Relaxed point defects in Ga3MgGeP5 (I-42d)

Each is one defect in a periodic cell, named by the atoms that it adds and removes. Nearby atoms may have rearranged, and its site needn't be the most stable one. Unless it was free, the lattice is the bulk crystal's, which may come from another functional.

Ga in place of one Ge atom (Ga109Ge35Mg36P180, charge -1), relaxed in r2SCAN:
360
Lattice="16.6408 0 0 0 16.6408 0 8.3204 8.3204 27.2256" pbc="T T T"
Ga 0 0.001 -0.002
Ga 5.547 0.001 0.001
Ga 11.094 0.001 0.001
Ga 2.773 2.773 -0.001
Ga 8.321 2.774 0
Ga 13.867 2.774 -0.001
Ga 0 5.548 0.001
Ga 5.547 5.547 -0.002
Ga 11.094 5.548 -0.002
Ga 2.774 8.32 0
Ga 13.867 8.32 0
Ga 0 11.094 0.001
Ga 5.547 11.094 -0.002
Ga 11.094 11.095 -0.002
Ga 2.774 13.867 -0.001
Ga 8.32 13.868 0
Ga 13.868 13.868 -0.001
P 1.467 1.302 1.33
P 7.016 1.303 1.332
P 12.562 1.303 1.332
P 4.079 4.244 1.33
P 9.625 4.246 1.331
P 15.172 4.245 1.332
P 1.469 6.849 1.332
P 12.561 6.85 1.331
P 7.015 6.85 1.329
P 4.081 9.791 1.331
P 9.627 9.791 1.328
P 15.172 9.792 1.332
P 1.468 12.396 1.331
P 7.016 12.395 1.331
P 12.562 12.397 1.33
P 4.079 15.338 1.331
P 9.626 15.338 1.332
P 15.174 15.339 1.33
Mg 5.547 2.773 2.687
Mg 11.094 2.775 2.688
Mg 16.64 2.773 2.687
Mg 5.548 8.32 2.688
Mg 11.093 8.321 2.687
Mg 16.641 8.32 2.688
Mg 5.548 13.867 2.687
Mg 11.095 13.868 2.688
Mg 16.643 13.868 2.688
Ge 2.773 5.545 2.76
Ge 8.319 5.549 2.76
Ge 13.865 5.547 2.761
Ge 2.774 11.093 2.759
Ge 8.322 11.092 2.758
Ge 13.868 11.096 2.76
Ge 2.773 16.641 2.759
Ge 8.32 16.641 2.762
Ge 13.868 16.64 2.76
P 4.107 1.351 4.126
P 9.655 1.352 4.127
P 15.202 1.35 4.127
P 1.44 4.193 4.126
P 6.986 4.196 4.127
P 12.533 4.195 4.129
P 4.108 6.898 4.125
P 9.654 6.898 4.126
P 15.202 6.897 4.126
P 1.441 9.743 4.126
P 6.988 9.742 4.127
P 12.535 9.742 4.125
P 4.109 12.444 4.126
P 9.655 12.444 4.125
P 15.202 12.447 4.126
P 1.441 15.289 4.128
P 6.987 15.288 4.127
P 12.535 15.289 4.127
Ga 5.546 5.547 5.436
Ga 11.093 5.548 5.437
Ga 16.641 5.544 5.436
Ga 5.548 11.093 5.436
Ga 11.094 11.093 5.436
Ga 16.641 11.095 5.436
Ga 5.546 16.64 5.437
Ga 11.095 16.641 5.437
Ga 16.641 16.64 5.438
Ga 2.774 2.772 5.496
Ga 8.321 2.774 5.493
Ga 13.869 2.773 5.495
Ga 2.775 8.32 5.493
Ga 8.322 8.321 5.495
Ga 13.869 8.321 5.493
Ga 2.776 13.866 5.495
Ga 8.323 13.867 5.493
Ga 13.87 13.868 5.495
P 4.209 4.16 6.805
P 9.755 4.16 6.806
P 15.303 4.159 6.807
P 6.885 6.935 6.806
P 12.432 6.936 6.805
P 17.979 6.934 6.804
P 4.209 9.706 6.806
P 9.756 9.707 6.807
P 15.302 9.708 6.805
P 6.885 12.482 6.805
P 12.431 12.481 6.805
P 17.978 12.482 6.807
P 4.208 15.254 6.807
P 9.756 15.253 6.805
P 15.303 15.254 6.809
P 6.884 18.029 6.804
P 12.433 18.028 6.807
P 17.978 18.028 6.809
Ga 2.771 5.544 8.122
Ga 8.317 5.546 8.121
Ga 13.865 5.547 8.12
Ga 2.771 11.092 8.12
Ga 8.318 11.094 8.122
Ga 13.865 11.094 8.121
Ga 2.772 16.639 8.126
Ga 8.318 16.64 8.118
Ga 13.865 16.639 8.126
Ga 5.545 2.773 8.18
Ga 11.093 2.774 8.179
Ga 16.641 2.774 8.184
Ga 5.547 8.321 8.18
Ga 11.094 8.322 8.181
Ga 16.641 8.321 8.176
Ga 5.548 13.867 8.179
Ga 11.095 13.869 8.18
Ga 16.64 13.867 8.185
P 6.986 4.124 9.487
P 12.529 4.128 9.482
P 18.084 4.124 9.488
P 4.106 6.969 9.486
P 9.652 6.97 9.486
P 15.199 6.973 9.482
P 6.987 9.671 9.488
P 12.533 9.671 9.488
P 18.081 9.667 9.483
P 4.109 12.512 9.48
P 9.653 12.516 9.486
P 15.195 12.515 9.487
P 6.99 15.217 9.484
P 12.533 15.214 9.488
P 18.079 15.219 9.49
P 4.106 18.066 9.486
P 9.649 18.063 9.481
P 15.2 18.062 9.489
Mg 5.545 5.546 10.928
Mg 11.093 5.548 10.928
Mg 16.642 5.553 10.921
Ge 8.32 8.32 10.858
Ge 13.868 8.32 10.859
Ge 19.415 8.321 10.859
Mg 5.546 11.095 10.928
Mg 11.094 11.095 10.929
Mg 16.638 11.089 10.921
Ge 8.321 13.867 10.859
Ge 13.873 13.872 10.866
Ge 19.418 13.861 10.854
Mg 5.551 16.644 10.921
Mg 11.088 16.639 10.92
Mg 16.64 16.641 10.942
Ge 8.321 19.415 10.858
Ge 13.862 19.418 10.854
Ge 19.41 19.409 10.865
P 4.081 4.078 12.283
P 9.626 4.079 12.285
P 15.171 4.09 12.264
P 7.013 7.017 12.283
P 12.559 7.018 12.284
P 18.11 7.017 12.284
P 4.081 9.624 12.285
P 9.627 9.624 12.284
P 15.172 9.624 12.285
P 7.015 12.563 12.284
P 12.559 12.562 12.283
P 18.109 12.551 12.265
P 4.092 15.168 12.264
P 9.627 15.17 12.284
P 15.171 15.169 12.291
P 7.014 18.113 12.283
P 12.547 18.113 12.264
P 18.11 18.114 12.29
Ga 8.319 5.548 13.616
Ga 13.87 5.544 13.613
Ga 19.409 5.539 13.621
Ga 5.546 8.32 13.616
Ga 11.095 8.322 13.616
Ga 16.642 8.321 13.616
Ga 8.321 11.095 13.616
Ga 13.873 11.103 13.621
Ga 19.411 11.098 13.613
Ga 5.544 13.871 13.612
Ga 11.102 13.874 13.62
Ga 16.675 13.88 13.617
Ga 8.321 16.642 13.616
Ga 19.403 16.607 13.618
Ga 13.879 16.676 13.618
Ga 5.54 19.409 13.62
Ga 11.097 19.412 13.612
Ga 16.606 19.403 13.616
P 9.79 6.855 14.945
P 15.339 6.852 14.945
P 20.886 6.851 14.944
P 6.851 9.787 14.945
P 12.396 9.791 14.944
P 17.943 9.79 14.946
P 9.793 12.4 14.944
P 15.344 12.41 14.938
P 20.883 12.403 14.945
P 6.849 15.336 14.944
P 12.405 15.342 14.938
P 17.946 15.334 14.932
P 9.792 17.947 14.946
P 15.336 17.95 14.931
P 20.876 17.942 14.939
P 6.847 20.884 14.943
P 12.399 20.88 14.946
P 17.938 20.872 14.939
Mg 8.32 8.322 16.302
Mg 13.869 8.322 16.3
Mg 19.413 8.32 16.3
Mg 8.321 13.869 16.3
Mg 13.885 13.887 16.317
Mg 19.398 13.885 16.285
Mg 8.319 19.415 16.3
Mg 13.884 19.398 16.286
Mg 19.397 19.398 16.318
Ge 5.547 5.547 16.378
Ge 11.096 5.545 16.368
Ge 16.642 5.536 16.371
Ge 5.545 11.097 16.369
Ge 11.094 11.094 16.376
Ge 16.64 11.105 16.371
Ge 5.537 16.641 16.371
Ge 11.103 16.641 16.371
Ga 16.642 16.643 16.378
P 6.899 6.884 17.741
P 12.446 6.879 17.739
P 17.99 6.88 17.737
P 9.741 9.759 17.741
P 15.291 9.762 17.738
P 20.835 9.763 17.739
P 6.895 12.429 17.739
P 12.445 12.43 17.733
P 17.985 12.439 17.742
P 9.744 15.309 17.738
P 20.83 15.312 17.744
P 6.897 17.975 17.737
P 12.452 17.971 17.743
P 15.297 20.845 17.744
P 9.745 20.854 17.74
P 20.835 20.855 17.736
P 15.284 15.304 17.758
P 18 17.979 17.759
Ga 11.095 8.319 19.047
Ga 16.64 8.321 19.047
Ga 22.185 8.323 19.047
Ga 11.096 13.869 19.048
Ga 16.613 13.88 19.048
Ga 22.181 13.874 19.045
Ga 11.1 19.408 19.045
Ga 16.672 19.402 19.049
Ga 22.184 19.414 19.048
Ga 8.319 11.097 19.103
Ga 13.87 11.099 19.103
Ga 19.405 11.103 19.098
Ga 8.321 16.643 19.102
Ga 13.877 16.61 19.102
Ga 19.405 16.67 19.103
Ga 8.322 22.189 19.103
Ga 13.876 22.182 19.098
Ga 19.411 22.187 19.105
P 9.708 6.981 20.419
P 15.253 6.983 20.421
P 20.802 6.982 20.418
P 6.934 9.66 20.418
P 12.481 9.66 20.417
P 18.029 9.659 20.42
P 9.706 12.529 20.418
P 15.254 12.519 20.431
P 20.799 12.529 20.418
P 6.935 15.206 20.419
P 12.47 15.204 20.433
P 18.028 15.207 20.416
P 9.707 18.076 20.421
P 15.254 18.074 20.415
P 20.812 18.077 20.432
P 6.935 20.754 20.418
P 12.483 20.753 20.418
P 18.028 20.764 20.433
Ga 11.092 11.092 21.729
Ga 16.637 11.09 21.735
Ga 22.185 11.095 21.728
Ga 11.091 16.637 21.736
Ga 16.64 16.64 21.723
Ga 22.188 16.64 21.734
Ga 11.095 22.183 21.728
Ga 16.641 22.19 21.736
Ga 22.187 22.186 21.73
Ga 8.32 8.321 21.787
Ga 13.867 8.321 21.788
Ga 19.414 8.32 21.788
Ga 8.322 13.87 21.789
Ga 13.865 13.864 21.79
Ga 19.408 13.874 21.782
Ga 8.32 19.413 21.789
Ga 13.874 19.408 21.782
Ga 19.417 19.418 21.79
P 9.67 9.76 23.099
P 15.218 9.754 23.106
P 20.766 9.76 23.098
P 12.513 12.422 23.103
P 18.066 12.424 23.098
P 23.61 12.427 23.097
P 9.669 15.309 23.105
P 15.217 15.308 23.1
P 20.766 15.304 23.101
P 12.514 17.978 23.101
P 18.063 17.975 23.099
P 23.612 17.972 23.103
P 9.671 20.854 23.099
P 15.214 20.856 23.1
P 20.767 20.858 23.105
P 12.515 23.521 23.098
P 18.062 23.527 23.105
P 23.611 23.521 23.099
Mg 11.094 8.32 24.536
Mg 16.641 8.321 24.545
Mg 22.187 8.32 24.536
Ge 8.32 11.095 24.465
Ge 13.866 11.091 24.467
Ge 19.415 11.095 24.465
Mg 11.094 13.867 24.538
Mg 16.64 13.866 24.533
Mg 22.189 13.867 24.537
Ge 8.32 16.641 24.47
Ge 13.867 16.642 24.463
Ge 19.415 16.642 24.463
Mg 11.093 19.414 24.538
Mg 16.641 19.415 24.534
Mg 22.188 19.413 24.537
Ge 8.321 22.188 24.465
Ge 13.867 22.189 24.466
Ge 19.414 22.19 24.467
P 12.563 9.787 25.897
P 18.113 9.789 25.898
P 23.658 9.788 25.894
P 9.623 12.4 25.896
P 15.17 12.399 25.895
P 20.718 12.4 25.896
P 12.564 15.335 25.895
P 18.111 15.334 25.893
P 23.657 15.335 25.898
P 9.624 17.947 25.899
P 15.17 17.948 25.894
P 20.717 17.947 25.896
P 12.563 20.882 25.895
P 18.11 20.883 25.895
P 23.659 20.881 25.895
P 9.624 23.494 25.895
P 15.169 23.494 25.899
P 20.718 23.495 25.897
Ga 16.641 16.641 27.222
